Relaxed structures from a DFT study of V on Mo's site at the 1/2⟨111⟩ screw dislocation in Mo (Im-3m)

They can include metastable forms and reference structures, such as a clean host or a free molecule. Learned potentials proposed many of the starting structures, and made any amorphous part.

The defect in the perfect supercell (Mo215V), relaxed in PBEsol with the first 36 atoms held:
216
Lattice="20.444 0 -0.9035 11.4997 19.9182 0 0 0 8.1315" pbc="T T T"
Mo 7.667 8.853 0
Mo 11.5 11.066 0
Mo 23 13.279 0
Mo 19.166 15.492 0
Mo 10.222 8.853 0.904
Mo 6.389 11.066 0.904
Mo 17.889 13.279 0.904
Mo 21.722 15.492 0.904
Mo 8.944 6.639 1.807
Mo 8.944 11.066 1.807
Mo 20.444 13.279 1.807
Mo 20.444 17.705 1.807
Mo 7.667 8.853 2.711
Mo 11.5 11.066 2.711
Mo 23 13.279 2.711
Mo 19.166 15.492 2.711
Mo 10.222 8.853 3.614
Mo 6.389 11.066 3.614
Mo 17.889 13.279 3.614
Mo 21.722 15.492 3.614
Mo 8.944 6.639 4.518
Mo 8.944 11.066 4.518
Mo 20.444 13.279 4.518
Mo 20.444 17.705 4.518
Mo 7.667 8.853 5.421
Mo 11.5 11.066 5.421
Mo 23 13.279 5.421
Mo 19.166 15.492 5.421
Mo 10.222 8.853 6.325
Mo 6.389 11.066 6.325
Mo 17.889 13.279 6.325
Mo 21.722 15.492 6.325
Mo 8.944 6.639 7.228
Mo 8.944 11.066 7.228
Mo 20.444 13.279 7.228
Mo 20.444 17.705 7.228
Mo 20.435 0.016 -0.9
Mo 7.666 0 0
Mo 15.338 0.003 0
Mo 3.829 2.213 0
Mo 11.503 2.213 0
V 19.166 2.213 0
Mo 7.666 4.426 0
Mo 15.338 4.423 0
Mo 22.995 4.423 -0.001
Mo 3.831 6.638 0
Mo 11.501 6.639 0
Mo 19.166 6.634 0
Mo 15.335 8.85 0
Mo 22.998 8.85 0
Mo 19.167 11.064 0
Mo 7.667 13.28 0
Mo 15.333 13.279 0
Mo 11.499 15.495 0
Mo 26.834 15.495 0
Mo 15.33 17.707 0
Mo 23.001 17.706 0
Mo 30.666 17.711 0
Mo 2.551 0.003 0.903
Mo 10.223 0 0.903
Mo 17.897 0.016 0.899
Mo 6.386 2.213 0.904
Mo 14.06 2.213 0.904
Mo 21.703 2.214 0.899
Mo 10.223 4.426 0.903
Mo 17.897 4.411 0.899
Mo 6.388 6.639 0.904
Mo 14.058 6.638 0.904
Mo 21.719 6.635 0.903
Mo 17.889 8.849 0.904
Mo 14.055 11.066 0.904
Mo 21.722 11.065 0.903
Mo 10.222 13.281 0.903
Mo 25.555 13.279 0.904
Mo 14.054 15.494 0.903
Mo 17.887 17.706 0.904
Mo 25.558 17.707 0.904
Mo 5.108 0.001 1.807
Mo 12.78 0.001 1.807
Mo 20.437 0.012 1.8
Mo 8.945 2.213 1.807
Mo 16.625 2.213 1.8
Mo 5.108 4.425 1.807
Mo 12.78 4.426 1.807
Mo 20.437 4.414 1.801
Mo 16.614 6.633 1.806
Mo 5.11 8.852 1.807
Mo 12.778 8.852 1.807
Mo 20.444 8.85 1.807
Mo 16.611 11.065 1.807
Mo 24.277 11.065 1.807
Mo 12.777 13.28 1.807
Mo 8.945 15.496 1.807
Mo 16.61 15.493 1.807
Mo 24.278 15.493 1.807
Mo 12.775 17.709 1.807
Mo 28.114 17.712 1.806
Mo 7.666 0 2.711
Mo 15.337 0.003 2.71
Mo 3.826 2.213 2.709
Mo 11.501 2.213 2.71
Mo 19.166 2.213 2.7
Mo 7.666 4.426 2.711
Mo 15.336 4.424 2.71
Mo 22.995 4.425 2.71
Mo 3.832 6.638 2.71
Mo 11.501 6.639 2.711
Mo 19.167 6.635 2.71
Mo 15.334 8.851 2.711
Mo 22.999 8.851 2.711
Mo 19.167 11.064 2.711
Mo 7.667 13.28 2.711
Mo 15.333 13.279 2.71
Mo 11.499 15.495 2.71
Mo 26.834 15.493 2.711
Mo 15.331 17.707 2.71
Mo 23.001 17.706 2.711
Mo 30.666 17.71 2.71
Mo 2.552 0.002 3.613
Mo 10.222 0 3.614
Mo 17.891 0.004 3.614
Mo 6.388 2.213 3.614
Mo 14.059 2.213 3.614
Mo 21.718 2.213 3.613
Mo 10.222 4.426 3.614
Mo 17.89 4.423 3.614
Mo 6.388 6.639 3.614
Mo 14.058 6.638 3.614
Mo 21.72 6.636 3.614
Mo 17.889 8.849 3.614
Mo 14.056 11.066 3.614
Mo 21.722 11.065 3.614
Mo 10.222 13.28 3.614
Mo 25.555 13.279 3.614
Mo 14.054 15.493 3.614
Mo 17.887 17.706 3.614
Mo 25.558 17.707 3.614
Mo 5.108 0.001 4.517
Mo 12.78 0.001 4.518
Mo 20.442 0.003 4.517
Mo 8.944 2.213 4.518
Mo 16.614 2.214 4.518
Mo 5.108 4.425 4.517
Mo 12.78 4.425 4.518
Mo 20.442 4.423 4.518
Mo 16.613 6.636 4.518
Mo 20.444 8.849 4.518
Mo 5.111 8.852 4.517
Mo 12.778 8.852 4.518
Mo 16.611 11.065 4.518
Mo 24.277 11.066 4.518
Mo 12.777 13.279 4.517
Mo 8.945 15.496 4.517
Mo 16.61 15.492 4.517
Mo 24.278 15.493 4.518
Mo 12.775 17.709 4.517
Mo 28.112 17.709 4.518
Mo 7.666 0 5.421
Mo 15.337 0.002 5.422
Mo 3.829 2.213 5.421
Mo 11.501 2.213 5.421
Mo 19.166 2.214 5.431
Mo 7.666 4.426 5.421
Mo 15.337 4.425 5.422
Mo 22.996 4.424 5.421
Mo 3.831 6.637 5.421
Mo 11.501 6.639 5.421
Mo 19.166 6.635 5.422
Mo 15.334 8.851 5.421
Mo 22.999 8.851 5.421
Mo 19.167 11.064 5.421
Mo 7.667 13.28 5.421
Mo 15.333 13.279 5.421
Mo 11.499 15.495 5.421
Mo 26.834 15.494 5.421
Mo 15.33 17.707 5.421
Mo 23.001 17.706 5.421
Mo 30.666 17.71 5.422
Mo 2.552 0.003 6.325
Mo 10.222 0.001 6.324
Mo 17.895 0.012 6.33
Mo 6.387 2.213 6.325
Mo 14.062 2.213 6.326
Mo 21.708 2.213 6.331
Mo 10.223 4.426 6.325
Mo 17.895 4.414 6.331
Mo 6.388 6.639 6.324
Mo 14.057 6.638 6.325
Mo 21.718 6.633 6.326
Mo 17.889 8.85 6.324
Mo 14.056 11.065 6.325
Mo 21.722 11.065 6.324
Mo 10.222 13.281 6.324
Mo 25.556 13.279 6.325
Mo 14.055 15.493 6.324
Mo 17.887 17.706 6.324
Mo 25.557 17.707 6.325
Mo 5.109 0.001 7.228
Mo 12.78 0.001 7.228
Mo 8.944 2.213 7.228
Mo 16.629 2.213 7.232
Mo 5.109 4.426 7.228
Mo 12.78 4.425 7.228
Mo 20.435 4.411 7.233
Mo 16.613 6.636 7.228
Mo 20.444 8.849 7.228
Mo 5.111 8.852 7.228
Mo 12.778 8.852 7.228
Mo 16.611 11.065 7.228
Mo 24.277 11.066 7.228
Mo 12.777 13.28 7.228
Mo 8.945 15.495 7.228
Mo 16.61 15.493 7.228
Mo 24.278 15.493 7.228
Mo 12.774 17.711 7.229
Mo 28.113 17.71 7.228
